Relaxed structures: CoSi2 on CdZnTe2(110)

The contact is strained to fit the semiconductor's face, in one or more orientations, and the learned potential PET-MAD chose the terminations. DFT then relaxed each cell, with the semiconductor's middle held.

A periodic cell with two interfaces (Cd20Co33Si64Te39Zn19), relaxed in r2SCAN:
175
Lattice="4.4678 6.3763 0 -8.9355 6.3763 0 -0.8494 0.3935 43.9999" pbc="T T T"
Zn -8.935 6.376 1.117
Zn -4.468 6.376 1.117
Zn 0 6.376 1.117
Te -6.702 7.841 1.117
Te -2.234 7.841 1.117
Te 2.234 7.841 1.117
Cd -2.234 3.188 3.351
Te -4.468 4.912 3.351
Te 0 4.912 3.351
Cd -6.702 9.565 3.351
Cd -2.234 9.564 3.351
Te -4.468 11.288 3.351
Zn -8.935 6.376 5.585
Zn -4.468 6.376 5.585
Zn 0 6.376 5.585
Te -6.702 7.841 5.585
Te -2.234 7.841 5.585
Te 2.234 7.841 5.585
Cd -2.242 3.215 7.807
Te -4.464 4.928 7.818
Te -0.008 4.913 7.805
Cd -6.707 9.607 7.775
Te -4.431 11.247 7.756
Cd -2.185 9.53 7.852
Zn -8.968 6.526 9.79
Zn -4.442 6.456 9.998
Te -6.685 7.87 9.979
Zn 0.014 6.349 10.058
Te -2.201 7.853 10.113
Te 2.187 7.892 10.082
Te -0.015 4.734 12.245
Te -4.57 5.013 12.281
Te -4.714 11.896 12.372
Cd -6.834 9.182 12.466
Cd -1.728 9.062 12.634
Zn 2.422 7.44 12.745
Si -1.375 2.768 14.547
Co -1.221 5.069 14.532
Si 0.893 5.991 14.5
Co 1 8.271 14.487
Co -3.382 11.429 14.524
Si -3.344 4.223 14.603
Si -5.697 5.938 14.554
Si -7.709 7.351 14.57
Co -5.66 8.254 14.576
Si -3.481 9.046 14.634
Si -5.504 10.498 14.617
Si -1.154 7.414 14.656
Co -0.099 1.866 16.163
Co 2.144 5.086 16.157
Si -0.057 4.251 16.293
Co -4.549 5.05 16.302
Si -2.338 5.872 16.345
Si -4.491 7.395 16.334
Si 2.168 7.457 16.308
Si -6.847 9.078 16.334
Si -0.123 9.063 16.339
Si -2.277 10.587 16.323
Si -4.573 12.27 16.29
Co -2.323 8.229 16.459
Si -1.202 2.677 18.098
Si -3.37 4.214 18.139
Co -1.161 5.022 18.134
Si -5.728 5.91 18.134
Si 1.035 5.867 18.093
Si -7.9 7.441 18.093
Co 1.07 8.232 18.131
Co -5.707 8.276 18.119
Si -5.665 10.642 18.084
Co -3.461 11.473 18.112
Si -1.076 7.355 18.173
Si -3.551 9.147 18.172
Co -0.072 1.876 19.937
Co -4.544 5.063 19.944
Co 2.162 5.064 19.932
Si -2.347 5.885 19.943
Si -4.522 7.418 19.933
Co -2.312 8.251 19.906
Si -0.102 9.077 19.943
Si -2.271 10.619 19.936
Si -0.023 4.223 19.963
Si 2.199 7.417 19.958
Si -6.825 9.09 19.964
Si -4.59 12.286 19.958
Si -1.165 7.428 21.749
Si -3.482 9.1 21.721
Si -5.604 10.598 21.735
Si -1.217 2.698 21.764
Si -3.385 4.231 21.767
Co -1.19 5.064 21.777
Si -5.707 5.903 21.765
Si 1.018 5.883 21.767
Si -7.862 7.426 21.762
Co -5.661 8.249 21.765
Co 1.044 8.25 21.781
Co -3.422 11.446 21.771
Si 2.246 7.381 23.549
Co -2.37 8.303 23.535
Co -0.059 1.868 23.594
Si -0.004 4.214 23.564
Co 2.229 5.013 23.577
Co -4.555 5.079 23.601
Si -2.377 5.926 23.56
Si -4.546 7.439 23.61
Si -6.781 9.045 23.621
Si -0.163 9.112 23.554
Si -2.299 10.664 23.628
Si -4.526 12.254 23.633
Si -1.278 2.694 25.348
Si 1.07 5.849 25.309
Si -1.216 7.455 25.292
Co 0.991 8.188 25.35
Si -3.398 4.216 25.384
Co -1.184 5.09 25.393
Si -7.882 7.486 25.439
Si -3.451 9.084 25.395
Si -5.6 10.635 25.447
Si -5.602 5.866 25.486
Co -5.649 8.232 25.559
Co -3.386 11.484 25.585
Si 0.018 4.223 27.074
Si 2.189 7.44 27.15
Si -6.956 9.168 27.133
Si -2.085 10.518 27.114
Co -0.195 1.986 27.233
Co 2.117 5.1 27.184
Si -2.326 5.948 27.201
Co -0.073 6.657 27.229
Si -4.327 7.356 27.17
Co -2.256 8.257 27.159
Si -0.081 9.05 27.18
Si -4.696 12.401 27.188
Co -4.361 4.982 27.317
Cd -2.333 3.286 28.857
Cd -7.601 7.489 29.135
Cd -3.401 9.305 29.272
Te -5.669 5.431 29.531
Te -5.497 11.296 29.52
Te -0.609 5.583 29.555
Te -2.986 2.039 31.484
Zn 3.529 6.71 31.686
Zn -0.785 7.032 31.771
Te -3.149 8.21 31.834
Te -7.613 8.161 31.864
Zn -5.367 6.757 31.982
Cd -2.967 3.572 33.84
Te -0.827 5.419 33.926
Cd 1.324 3.636 34.012
Cd -3.142 9.998 33.994
Te -5.373 11.684 33.965
Te -5.283 5.189 34.071
Te 1.403 8.275 36.143
Zn -5.311 6.766 36.201
Zn -0.833 6.801 36.196
Zn 3.601 6.777 36.189
Te -7.556 8.222 36.189
Te -3.092 8.234 36.2
Cd -3.083 3.582 38.415
Cd 1.385 3.582 38.415
Te -5.317 5.305 38.415
Te -0.849 5.305 38.415
Cd -3.083 9.958 38.415
Te -5.317 11.682 38.415
Zn -5.317 6.77 40.649
Zn -0.849 6.77 40.649
Zn 3.618 6.77 40.649
Te -7.551 8.234 40.649
Te -3.083 8.234 40.649
Te 1.385 8.234 40.649
Cd -3.083 3.582 42.883
Cd 1.385 3.582 42.883
Te -5.317 5.305 42.883
Te -0.849 5.305 42.883
Cd -3.083 9.958 42.883
Te -5.317 11.682 42.883

A periodic cell with two interfaces (Cd15Co21Si42Te26Zn13), relaxed in r2SCAN:
117
Lattice="0 6.3763 0 -8.9355 0 0 3.0517 2.1761 43.0273" pbc="T T T"
Te -6.702 1.464 1.117
Te -2.234 1.464 1.117
Zn -4.468 6.376 1.117
Zn 0 6.376 1.117
Cd -6.702 3.188 3.351
Cd -2.234 3.188 3.351
Te -4.468 4.912 3.351
Te 0 4.912 3.351
Te -6.702 1.464 5.585
Te -2.234 1.464 5.585
Zn -4.468 6.376 5.585
Zn 0 6.376 5.585
Cd -6.698 3.214 7.802
Cd -2.233 3.181 7.843
Te -4.456 4.897 7.771
Te -0.01 4.894 7.784
Te -6.696 1.411 9.987
Zn -4.308 6.332 9.985
Zn -0.03 6.413 9.965
Te -2.218 1.525 10.15
Te -4.357 4.406 11.924
Te -0.263 4.957 12.12
Cd -7.087 3.128 12.354
Cd -5.709 6.709 12.714
Cd -2.143 1.837 12.988
Co -3.662 3.955 14.475
Co -0.704 6.053 14.461
Co -6.649 1.802 14.643
Si -4.385 1.797 14.708
Si 0.045 1.836 14.687
Si -1.429 3.902 14.727
Si -2.957 6.108 14.714
Si -5.928 3.927 14.784
Si -7.392 6.047 14.755
Si -2.958 2.924 16.544
Si -4.389 4.973 16.534
Si 0.01 5.043 16.547
Si -1.402 7.087 16.523
Si -7.37 2.83 16.608
Co -0.688 2.88 16.575
Co -6.662 5 16.6
Co -3.665 7.132 16.59
Si -5.925 7.161 16.606
Co -6.64 1.819 18.528
Si -4.389 1.783 18.509
Si 0.035 1.858 18.509
Co -3.677 3.949 18.453
Si -1.416 3.912 18.491
Si -5.93 3.979 18.521
Si -7.38 6.045 18.52
Si -2.946 6.105 18.502
Co -0.693 6.075 18.468
Si -7.377 2.853 20.441
Si -2.945 2.916 20.39
Co -0.692 2.892 20.412
Co -6.654 5.014 20.426
Si -4.397 4.977 20.398
Si 0.029 5.052 20.422
Co -3.666 7.131 20.419
Si -1.414 7.107 20.409
Si -5.924 7.168 20.447
Si -4.395 1.788 22.321
Si 0.032 1.867 22.334
Co -3.672 3.94 22.312
Si -1.417 3.917 22.321
Si -5.93 3.989 22.329
Si 1.562 6.048 22.34
Si -2.949 6.098 22.328
Co -6.645 1.831 22.383
Co -0.697 6.085 22.357
Si -2.954 2.91 24.232
Co -0.698 2.892 24.243
Si -4.4 4.953 24.23
Si 1.571 2.846 24.313
Co -6.652 5.016 24.26
Si 0.013 5.058 24.283
Co -3.687 7.124 24.254
Si -1.412 7.105 24.29
Si -5.949 7.178 24.301
Si -2.953 6.034 26.05
Si -4.42 1.791 26.109
Si 0.021 1.874 26.114
Si -1.405 3.926 26.146
Si -5.913 3.966 26.147
Si 1.543 6.038 26.105
Co -3.665 3.911 26.207
Co -0.688 6.094 26.341
Co -6.672 1.814 26.376
Cd 0.809 4.006 27.839
Zn -2.727 2.501 27.906
Cd -4.128 5.235 28.461
Te -6.201 7.116 28.706
Te -1.501 6.777 28.789
Te 0.828 3.724 30.659
Zn -5.909 2.225 30.833
Zn -1.259 2.163 30.85
Te -3.622 3.571 30.761
Cd -3.649 5.362 32.95
Cd 0.812 5.41 32.945
Te -5.877 7.081 33.014
Te -1.426 7.088 33.049
Zn -5.885 2.18 35.224
Zn -1.411 2.208 35.245
Te -3.654 3.649 35.207
Te 0.824 3.658 35.179
Cd -3.65 5.364 37.443
Cd 0.818 5.364 37.443
Te -5.884 7.088 37.443
Te -1.416 7.088 37.443
Zn -5.884 2.176 39.676
Zn -1.416 2.176 39.676
Te -3.65 3.641 39.676
Te 0.818 3.641 39.676
Cd -3.65 5.364 41.91
Cd 0.818 5.364 41.91
Te -5.884 7.088 41.91
Te -1.416 7.088 41.91

A periodic cell with two interfaces (Cd21Co37Si60Te41Zn18), relaxed in r2SCAN:
177
Lattice="4.4678 6.3763 0 -8.9355 6.3763 0 -0.3857 -3.8003 43.9753" pbc="T T T"
Zn 0 0 1.117
Zn -4.468 6.376 1.117
Zn 0 6.376 1.117
Te -6.702 7.841 1.117
Te -2.234 7.841 1.117
Te 2.234 7.841 1.117
Cd -2.234 3.188 3.351
Cd 2.234 3.188 3.351
Te -4.468 4.912 3.351
Te 0 4.912 3.351
Cd -2.234 9.565 3.351
Te -4.468 11.288 3.351
Zn 0 0 5.585
Te -2.234 1.465 5.585
Zn -4.468 6.376 5.585
Zn 0 6.376 5.585
Te -6.702 7.841 5.585
Te -2.234 7.841 5.585
Cd 2.18 3.277 7.737
Te -4.47 4.829 7.769
Te -0.039 4.971 7.82
Te -4.449 11.235 7.768
Cd -2.18 3.149 7.861
Cd -2.255 9.486 7.887
Zn -4.524 6.682 9.591
Te -6.814 7.895 9.912
Zn -0.025 -0.151 10.029
Zn -0.013 6.449 10.033
Te -2.185 1.431 10.074
Te -2.288 7.869 10.228
Te -0.174 5.005 12.341
Te 4.097 4.997 12.394
Cd -6.439 8.976 12.55
Cd -1.038 2.038 12.693
Te -5.881 5.742 12.75
Te -3.592 3.925 12.774
Cd -2.649 8.131 13.174
Co -7.47 4.367 14.225
Co -2.079 5.384 14.22
Co -1.44 0.03 14.293
Co -4.433 2.201 14.333
Co 0.671 3.4 14.27
Co -5.146 7.493 14.344
Co 0.391 5.98 14.485
Si -0.34 1.697 15.483
Si -6.303 5.901 15.549
Si -2.864 1.188 15.64
Si 2.24 2.258 15.557
Si -5.963 3.295 15.625
Si -3.314 3.828 15.551
Si 1.949 4.83 15.58
Si -3.637 6.454 15.638
Si -1.171 7.078 15.612
Si -4.074 9.127 15.551
Si 0.038 -0.984 15.657
Si -0.756 4.327 15.733
Co 1.151 0.637 16.847
Co -1.835 2.761 16.928
Co 3.376 3.82 16.932
Co -4.8 4.873 16.892
Co 0.396 5.948 16.938
Co -2.583 8.082 16.991
Si 0.037 -0.951 18.198
Si -2.958 1.163 18.216
Si 2.258 2.215 18.171
Si -5.922 3.305 18.239
Si -0.717 4.36 18.246
Si -3.702 6.463 18.233
Si -0.331 1.688 18.285
Si -3.326 3.824 18.333
Si 1.889 4.891 18.309
Si -6.309 5.949 18.293
Si -1.077 7.006 18.347
Si -4.082 9.143 18.33
Co -1.448 0.107 19.572
Co -4.425 2.229 19.613
Co 0.788 3.274 19.566
Co -7.433 4.377 19.594
Co -2.205 5.409 19.611
Co -5.211 7.544 19.584
Si -0.33 1.688 20.863
Si -3.31 3.814 20.912
Si 1.902 4.875 20.858
Si -6.323 5.962 20.89
Si -1.076 7.003 20.905
Si -4.095 9.153 20.883
Si 0.015 -0.951 20.998
Si -2.936 1.147 20.975
Si 2.253 2.232 20.99
Si -5.938 3.302 20.965
Si -0.699 4.333 20.965
Si -3.708 6.489 20.959
Co -2.607 8.08 22.246
Co 1.136 0.665 22.287
Co -1.783 2.736 22.277
Co 3.341 3.824 22.294
Co -4.82 4.915 22.256
Co 0.435 5.895 22.268
Si 0.01 -0.947 23.548
Si -2.912 1.124 23.527
Si -5.954 3.317 23.512
Si -3.707 6.491 23.545
Si 2.246 2.237 23.616
Si -3.314 3.823 23.579
Si -0.693 4.329 23.573
Si -1.103 6.979 23.554
Si -0.33 1.699 23.723
Si 1.879 4.864 23.743
Si -6.302 5.974 23.662
Si -4.083 9.128 23.661
Co -4.433 2.214 24.794
Co -7.437 4.383 24.892
Co -2.213 5.39 24.922
Co -1.448 0.092 24.985
Co -5.169 7.539 25.008
Co 0.743 3.288 25.093
Si -1.102 7.029 26.024
Si -3.331 3.776 26.118
Si -3.003 1.139 26.207
Si -5.903 3.302 26.182
Si -3.956 9.112 26.245
Si -0.397 1.684 26.343
Si -6.288 5.91 26.276
Si -3.678 6.467 26.319
Si 0.04 -0.958 26.376
Si 2.248 2.171 26.351
Si -0.787 4.317 26.439
Si 1.841 4.939 26.372
Co 3.428 3.746 27.549
Co -4.752 4.759 27.544
Co -2.328 8.059 27.546
Co -2.087 2.644 27.636
Co 0.214 6.143 27.562
Co 1.174 0.62 27.697
Cd -7.47 4.411 28.705
Te -4.533 1.991 28.942
Te -3.707 6.525 29.106
Cd -1.202 4.702 29.24
Te -6.036 8.302 29.169
Cd 2.026 5.293 29.278
Te -0.687 1.304 29.412
Zn -4.795 2.653 31.567
Te -7.166 3.962 31.553
Zn -0.389 2.496 31.819
Te -2.524 4.06 31.773
Te 1.726 4.157 31.893
Zn -5.011 9.099 31.917
Cd -7.115 5.647 33.831
Te -4.873 1.239 33.879
Cd -2.557 5.824 33.933
Te -4.9 7.411 33.934
Te -0.35 1.05 34.016
Cd -2.689 -0.481 34.077
Te -7.113 4.03 36.15
Zn -4.871 8.925 36.143
Zn -4.859 2.612 36.164
Zn -0.383 2.589 36.179
Te 1.846 4.036 36.19
Te -2.61 4.063 36.154
Cd -2.62 -0.612 38.391
Te -4.853 1.112 38.391
Te -0.386 1.112 38.391
Cd -7.087 5.764 38.391
Cd -2.62 5.764 38.391
Te -4.853 7.488 38.391
Zn -4.853 2.576 40.624
Zn -0.386 2.576 40.624
Te -7.087 4.041 40.624
Te -2.62 4.041 40.624
Te 1.848 4.041 40.624
Zn -4.853 8.952 40.624
Cd -2.62 -0.612 42.858
Te -4.853 1.112 42.858
Te -0.386 1.112 42.858
Cd -7.087 5.764 42.858
Cd -2.62 5.764 42.858
Te -4.853 7.488 42.858
